Relaxed structures from a DFT study of these cases:
- an O vacancy with added S near the interface of amorphous Al2O3 on bixbyite In2O3(001)
- an O vacancy near the interface of amorphous Al2O3 on bixbyite In2O3(001)

They can include metastable forms and reference structures, such as a clean host or a free molecule. Learned potentials proposed many of the starting structures, and made any amorphous part.

A periodic cell (Al44In48O137S), relaxed in HSE06:
230
Lattice="10.1571 0 0 0 10.1571 0 0 0 26.5713" pbc="T T T"
O 6.452 4.004 0.175
O 1.956 4.506 0.274
O 3.876 9.495 0.367
In 2.682 7.788 0.958
In 7.875 2.696 1.121
In 0.088 4.958 1.09
In 0.214 9.845 1.08
In 2.713 2.795 1.25
In 7.614 7.762 1.15
In 5.297 0.581 1.251
In 5.355 5.441 1.271
O 9.311 1.246 2.097
O 1.195 6.435 2.145
O 6.314 9.097 2.134
O 4.194 4.05 2.243
O 4.007 6.797 2.33
O 1.714 9.172 2.415
O 8.741 4.136 2.482
O 6.797 6.348 2.528
O 9.075 8.669 2.479
O 3.664 1.344 2.553
O 6.499 1.733 2.631
O 1.369 3.635 2.687
In 7.82 0.123 3.327
In 2.651 5.246 3.318
In 9.976 2.673 3.683
In 0.476 7.756 3.651
In 5.521 7.765 3.67
In 4.911 2.678 3.765
In 2.665 0.151 3.991
In 7.788 5.221 4.061
O 1.344 1.689 4.823
O 6.438 3.677 4.823
O 9.103 6.801 4.804
O 4.001 8.719 4.755
O 8.742 1.268 4.857
O 3.655 4.132 4.906
O 1.724 6.354 4.878
O 6.785 9.183 4.858
O 6.314 6.431 5.23
O 1.249 9.101 5.201
O 4.095 1.326 5.274
O 9.193 4.027 5.256
In 0.144 0.479 6.206
In 2.681 2.693 6.215
In 7.766 2.685 6.222
In 5.215 4.891 6.233
In 0.147 5.58 6.22
In 2.664 7.769 6.212
In 7.745 7.767 6.211
In 5.219 9.954 6.211
O 6.335 1.346 7.164
O 1.266 4.038 7.173
O 4.095 6.432 7.191
O 9.174 9.105 7.17
O 3.634 9.186 7.536
O 1.707 1.264 7.562
O 9.107 1.703 7.608
O 6.783 4.114 7.556
O 8.716 6.351 7.556
O 1.321 6.808 7.641
O 6.398 8.73 7.63
O 4.023 3.655 7.659
In 7.749 0.153 8.39
In 2.686 5.239 8.405
In 0.481 2.682 8.72
In 5.566 2.697 8.764
In 4.854 7.773 8.759
In 9.927 7.774 8.763
In 2.65 0.137 9.088
In 7.75 5.233 9.094
O 9.098 3.641 9.812
O 6.789 1.286 9.902
O 4.008 1.697 9.889
O 1.711 4.102 9.908
O 6.394 6.805 9.888
O 1.309 8.736 9.892
O 8.707 9.203 9.933
O 3.623 6.37 9.957
O 1.221 1.337 10.321
O 6.363 4.062 10.317
O 9.156 6.429 10.328
O 4.06 9.129 10.296
In 0.173 4.871 11.194
In 5.192 0.495 11.28
In 2.669 2.66 11.272
In 7.765 2.687 11.268
In 5.237 5.601 11.317
In 2.673 7.805 11.297
In 7.691 7.798 11.303
In 0.099 9.98 11.306
O 4.09 4.033 12.113
O 6.274 9.12 12.19
O 1.204 6.418 12.327
O 9.145 1.354 12.397
O 8.832 4.125 12.512
O 6.376 1.746 12.584
O 1.34 3.618 12.631
O 9.1 8.737 12.648
O 3.99 6.84 12.694
O 1.685 9.192 12.66
O 3.569 1.268 12.779
O 6.747 6.404 12.759
In 7.616 0.074 13.415
In 2.665 5.225 13.362
In 4.786 2.693 13.775
In 0.482 7.776 13.821
In 10.031 2.734 13.853
In 8.208 5.449 13.961
In 5.346 7.637 14.124
In 2.533 0.115 14.285
S 6.755 3.748 14.843
O 3.505 4.012 14.76
O 8.959 7.078 14.914
O 6.919 8.862 14.874
O 4.101 9.1 15.013
O 1.062 1.491 15.084
O 8.69 0.98 15.223
O 5.804 1.21 15.22
O 9.573 4.289 15.217
O 2.064 6.365 15.208
O 1.097 8.981 15.448
O 4.987 6.181 15.685
Al 7.287 1.787 15.876
Al 8.048 8.174 15.981
Al 0.019 0.206 16.117
Al 4.736 0.158 16.122
Al 3.224 5.071 16.207
O 3.327 1.191 16.279
Al 5.906 4.975 16.497
O 1.696 3.979 16.571
Al 1.942 2.183 16.729
Al 0.159 4.846 16.707
Al 1.702 7.328 16.698
O 9.154 9.113 16.988
O 4.602 4.017 17.146
O 0.118 6.569 17.233
O 7.063 7.566 17.297
O 7.456 4.942 17.419
O 0.653 1.134 17.529
O 7.35 2.031 17.605
O 2.858 6.186 17.636
O 5.59 9.902 17.589
O 1.504 8.554 18.032
O 9.749 3.985 18.277
Al 8.002 3.508 18.392
Al 7.672 6.38 18.422
Al 9.92 8.188 18.398
O 2.439 2.721 18.543
Al 4.139 3.176 18.593
Al 5.86 8.286 18.562
Al 6.518 0.8 18.764
O 4.166 8.015 19.02
Al 0.804 0.767 19.269
Al 1.085 3.628 19.314
O 5.019 1.803 19.405
Al 3.321 6.218 19.394
O 6.243 6.59 19.37
Al 2.627 8.741 19.378
O 8.939 7.017 19.485
O 6.878 9.371 19.566
O 9.793 9.585 19.629
O 6.944 3.894 19.719
O 4.29 4.569 19.663
O 2.478 0.285 19.802
O 7.701 1.415 20.094
O 0.281 2.244 20.155
O 1.871 4.928 20.207
O 2.116 7.356 20.319
Al 5.96 5.32 20.579
Al 8.272 9.843 20.665
Al 3.94 1.032 20.801
Al 6.5 2.57 20.933
O 4.301 6.268 21.216
Al 8.584 6.809 21.282
Al 3.719 4.265 21.43
O 3.121 2.503 21.532
Al 9.274 2.281 21.568
Al 1.675 6.18 21.64
O 7.322 5.694 21.721
O 5.537 1.242 21.762
O 5.472 3.963 21.791
O 7.912 8.395 21.816
O 3.757 9.509 21.797
O 9.205 0.553 22.03
O 10.068 6.133 22.014
O 7.772 2.965 22.117
Al 4.002 7.728 22.195
O 0.158 3.399 22.514
O 2.49 4.697 22.662
Al 1.839 2.88 22.816
O 2.419 7.36 22.875
O 1.521 0.994 22.966
Al 6.955 4.26 23.086
Al 2.958 0.011 23.223
Al 0.032 0.101 23.415
Al 9.985 4.966 23.409
Al 6.95 8.326 23.352
Al 5.744 1.211 23.5
O 5.236 7.751 23.492
O 0.133 8.594 23.969
O 6.915 10.046 23.995
O 4.129 0.931 24.15
O 6.174 2.755 24.181
O 8.45 4.712 24.165
O 6.143 5.411 24.177
O 7.965 7.42 24.446
Al 1.776 7.719 24.549
O 1.665 3.181 24.598
O 0.88 5.89 24.57
O 2.513 9.367 24.674
O 9.512 1.072 24.796
Al 4.845 6.37 24.9
Al 2.336 4.886 25.172
Al 7.512 5.845 25.247
O 4.117 4.604 25.296
Al 7.946 0.368 25.386
Al 9.47 7.804 25.408
O 3.152 6.827 25.472
Al 0.486 2.277 25.582
Al 5.271 3.286 25.589
Al 3.238 0.491 25.767
O 6.039 6.732 26.299
O 0.895 8.095 26.341
O 8.63 9.169 26.327
O 4.225 2.024 26.448
O 1.603 1.194 26.54
O 6.958 1.175 26.531
O 8.804 6.365 26.545
O 9.592 3.237 26.566

A periodic cell (Al44In48O137S), relaxed in HSE06:
230
Lattice="10.1571 0 0 0 10.1571 0 0 0 26.5713" pbc="T T T"
O 9.622 3.25 0.002
O 6.452 4.001 0.197
O 1.987 4.502 0.293
O 3.897 9.509 0.372
In 2.706 7.806 0.969
In 7.896 2.705 1.131
In 0.112 4.957 1.117
In 0.235 9.867 1.089
In 7.636 7.775 1.159
In 5.319 0.593 1.255
In 2.731 2.787 1.269
In 5.385 5.449 1.296
O 9.329 1.259 2.105
O 1.215 6.445 2.15
O 6.33 9.105 2.135
O 4.206 4.059 2.253
O 4.025 6.807 2.335
O 1.728 9.184 2.418
O 8.75 4.146 2.49
O 6.82 6.364 2.54
O 9.092 8.682 2.485
O 3.678 1.344 2.56
O 6.512 1.741 2.64
O 1.375 3.643 2.693
In 7.829 0.13 3.335
In 2.664 5.253 3.328
In 9.982 2.681 3.697
In 0.482 7.759 3.658
In 5.53 7.778 3.677
In 4.918 2.679 3.776
In 2.669 0.156 4.002
In 7.791 5.227 4.073
O 1.344 1.691 4.827
O 6.439 3.686 4.824
O 9.104 6.808 4.809
O 3.999 8.721 4.76
O 8.744 1.274 4.86
O 3.654 4.132 4.91
O 1.723 6.356 4.883
O 6.787 9.189 4.86
O 6.309 6.436 5.234
O 1.246 9.105 5.203
O 4.089 1.329 5.279
O 9.191 4.031 5.262
In 0.137 0.479 6.212
In 2.674 2.695 6.224
In 7.758 2.689 6.226
In 5.207 4.898 6.239
In 0.14 5.586 6.23
In 2.655 7.77 6.221
In 7.738 7.77 6.217
In 5.209 9.953 6.218
O 6.325 1.349 7.152
O 1.254 4.038 7.173
O 4.08 6.432 7.195
O 9.164 9.105 7.176
O 6.769 4.116 7.55
O 3.616 9.189 7.539
O 1.692 1.264 7.565
O 9.095 1.702 7.606
O 8.699 6.35 7.557
O 1.305 6.811 7.648
O 6.381 8.729 7.63
O 4.008 3.658 7.66
In 7.736 0.15 8.389
In 2.665 5.234 8.413
In 0.461 2.681 8.723
In 5.544 2.692 8.76
In 4.832 7.774 8.765
In 9.902 7.771 8.777
In 2.615 0.127 9.094
In 7.72 5.238 9.095
O 9.068 3.638 9.802
O 6.766 1.283 9.877
O 3.973 1.689 9.877
O 1.681 4.095 9.91
O 6.366 6.808 9.89
O 1.276 8.733 9.906
O 8.679 9.2 9.942
O 3.595 6.369 9.956
O 1.175 1.324 10.327
O 6.328 4.064 10.3
O 9.119 6.427 10.33
O 4.022 9.119 10.299
In 0.129 4.863 11.198
In 5.159 0.488 11.262
In 2.632 2.638 11.275
In 7.739 2.687 11.254
In 5.202 5.593 11.31
In 2.634 7.795 11.303
In 7.656 7.792 11.323
In 0.053 9.974 11.33
O 4.051 4.024 12.098
O 6.235 9.12 12.188
O 1.168 6.405 12.307
O 9.1 1.345 12.437
O 6.336 1.756 12.511
O 8.777 4.125 12.501
O 1.293 3.596 12.623
O 3.942 6.822 12.692
O 9.052 8.731 12.665
O 1.633 9.17 12.687
O 3.523 1.256 12.775
O 6.692 6.383 12.758
In 2.618 5.193 13.341
In 7.531 0.089 13.44
In 4.796 2.696 13.745
In 0.417 7.732 13.816
In 9.978 2.73 13.855
In 8.091 5.385 13.996
In 5.285 7.593 14.131
In 2.499 0.103 14.282
O 3.457 3.963 14.745
S 6.786 3.584 14.917
O 8.898 7.035 14.917
O 6.853 8.792 14.871
O 5.694 1.12 15.014
O 0.988 1.448 15.103
O 4.012 9.022 15.066
O 9.599 4.318 15.161
O 2.005 6.336 15.168
O 8.569 0.803 15.313
O 1.071 8.921 15.486
O 4.933 6.091 15.649
Al 8.009 8.148 15.981
Al 4.691 0.12 16.097
Al 10.12 0.161 16.141
Al 7.066 1.295 16.114
Al 3.206 5.064 16.149
O 3.295 1.15 16.311
Al 5.856 4.871 16.445
O 1.685 3.965 16.604
Al 1.652 7.385 16.621
Al 1.906 2.146 16.74
Al 0.15 4.853 16.662
O 9.134 9.046 17.017
O 6.06 0.104 17.242
O 4.538 4.015 17.214
O 0.119 6.556 17.224
O 7.029 7.588 17.337
O 7.367 4.994 17.414
O 2.859 6.241 17.535
O 0.643 1.067 17.552
O 7.38 2.109 17.649
O 1.479 8.479 18.11
O 9.679 3.954 18.184
Al 7.95 3.583 18.353
Al 9.89 8.136 18.403
Al 7.581 6.373 18.463
O 2.383 2.682 18.563
Al 4.078 3.147 18.648
Al 5.939 8.305 18.597
O 4.297 8.699 18.558
Al 6.579 0.9 18.79
Al 0.945 3.553 19.224
Al 2.876 5.837 19.212
Al 0.808 0.687 19.295
Al 2.768 8.744 19.28
O 5.01 1.787 19.4
O 6.168 6.668 19.452
O 8.894 6.984 19.49
O 6.87 9.45 19.551
O 6.929 3.96 19.736
O 9.768 9.53 19.657
O 4.051 4.554 19.758
O 2.456 0.234 19.885
O 1.479 5.042 19.97
O 7.744 1.45 20.141
O 0.262 2.189 20.141
O 2.565 7.255 20.281
Al 6.024 5.411 20.721
Al 8.273 9.853 20.686
Al 3.986 0.996 20.819
Al 6.562 2.596 20.973
Al 8.63 6.836 21.304
Al 9.291 2.257 21.56
O 3.216 2.495 21.602
Al 3.881 4.281 21.581
O 4.565 6.14 21.577
Al 1.71 6.21 21.614
O 5.6 1.238 21.764
O 5.584 3.92 21.822
O 7.434 5.685 21.776
O 7.892 8.403 21.815
O 3.847 9.486 21.82
O 9.234 0.536 22.045
O 10.126 6.204 22.027
O 7.828 2.957 22.161
Al 4.071 7.688 22.239
O 0.177 3.4 22.477
O 2.424 4.717 22.465
Al 1.851 2.869 22.771
O 2.436 7.388 22.842
O 1.56 0.991 22.966
Al 7.043 4.24 23.145
Al 3.009 0.007 23.218
Al 0.072 0.108 23.427
Al 10.054 4.973 23.393
Al 6.976 8.35 23.389
Al 5.784 1.217 23.506
O 5.266 7.799 23.592
O 0.168 8.604 23.978
O 6.963 10.068 24.009
O 4.169 0.937 24.157
O 6.224 2.754 24.206
O 8.533 4.724 24.192
O 6.213 5.411 24.203
O 8.01 7.44 24.46
Al 1.811 7.724 24.543
O 1.683 3.238 24.554
O 0.946 5.905 24.555
O 2.552 9.368 24.669
O 9.551 1.096 24.797
Al 4.901 6.386 24.9
O 4.137 4.601 25.216
Al 2.368 4.923 25.22
Al 7.575 5.865 25.26
Al 7.988 0.396 25.397
Al 9.509 7.831 25.425
O 3.188 6.822 25.477
Al 0.523 2.315 25.568
Al 5.289 3.294 25.592
Al 3.267 0.501 25.762
O 6.079 6.733 26.318
O 0.933 8.11 26.344
O 8.67 9.193 26.337
O 1.635 1.222 26.522
O 6.989 1.184 26.545
O 4.247 2.037 26.452
O 8.847 6.385 26.559
